Relaxed point defects in Ta2O5 (C2/c)

Each is one defect in a periodic cell, named by the atoms that it adds and removes. Nearby atoms may have rearranged, and its site needn't be the most stable one. Unless it was free, the lattice is the bulk crystal's, which may come from another functional.

One interstitial He atom (HeO50Ta20), relaxed in r2SCAN with the lattice free:
71
Lattice="-6.4086 -7.3251 -0.0493 7.7327 -2.4558 -5.3348 20.5838 -12.2522 -5.2376" pbc="T T T"
O 24.351 -17.49 -9.909
He 22.087 -18.438 -9.721
Ta 19.796 -20.822 -9.395
Ta 16.946 -18.385 -9.216
O 21.56 -16.487 -9.228
Ta 23.376 -15.911 -9.166
O 18.791 -17.48 -8.642
O 18.777 -12.591 -8.632
O 16.285 -16.877 -8.086
O 16.264 -11.99 -8.08
O 22.728 -14.407 -8.033
O 19.759 -14.943 -7.817
O 19.78 -10.065 -7.839
O 17.3 -19.231 -7.265
O 17.272 -14.354 -7.262
O 17.26 -9.461 -7.297
Ta 12.697 -15.88 -6.779
Ta 19.132 -13.447 -6.684
O 8.079 -12.761 -6.69
Ta 12.712 -11 -6.746
O 14.492 -15.238 -6.623
Ta 9.857 -13.458 -6.579
O 20.917 -12.77 -6.579
O 14.492 -10.315 -6.638
Ta 9.864 -8.558 -6.554
Ta 16.285 -15.91 -6.528
Ta 16.27 -11.004 -6.531
O 11.712 -14.338 -5.995
O 5.294 -11.892 -6.045
O 18.109 -11.915 -5.953
O 11.716 -9.453 -5.985
O 9.191 -5.168 -5.453
O 15.686 -17.447 -5.398
O 9.21 -14.952 -5.439
O 15.617 -12.506 -5.401
O 9.194 -10.046 -5.414
O 12.631 -16.901 -5.251
O 12.696 -11.958 -5.185
O 6.293 -9.53 -5.242
O 12.71 -7.094 -5.182
O 6.278 -4.625 -5.222
O 3.794 -10.151 -4.666
O 10.195 -12.577 -4.632
O 16.6 -10.156 -4.575
O 10.202 -7.691 -4.628
Ta 5.648 -11.024 -4.101
O 0.998 -9.242 -4.055
Ta 5.62 -6.128 -4.1
Ta 12.032 -13.451 -4.048
O 7.419 -11.728 -3.988
Ta 12.058 -8.6 -4.048
O 7.401 -6.825 -4.007
Ta 9.196 -11.034 -3.87
O 13.837 -9.281 -3.932
Ta 2.8 -8.608 -3.926
Ta 9.18 -6.147 -3.897
O 4.628 -12.572 -3.362
O 4.636 -7.69 -3.357
O 4.624 -2.792 -3.355
O 2.123 -11.974 -2.805
O 2.168 -7.16 -2.715
O -0.781 -7.578 -2.612
O 5.649 -10.049 -2.544
O 5.625 -5.159 -2.541
O 3.15 -9.475 -1.986
O 3.125 -4.555 -1.986
Ta -1.439 -6.085 -1.46
O 0.35 -5.42 -1.363
Ta 4.97 -3.66 -1.399
Ta 2.117 -1.203 -1.234
O -2.436 -4.534 -0.718
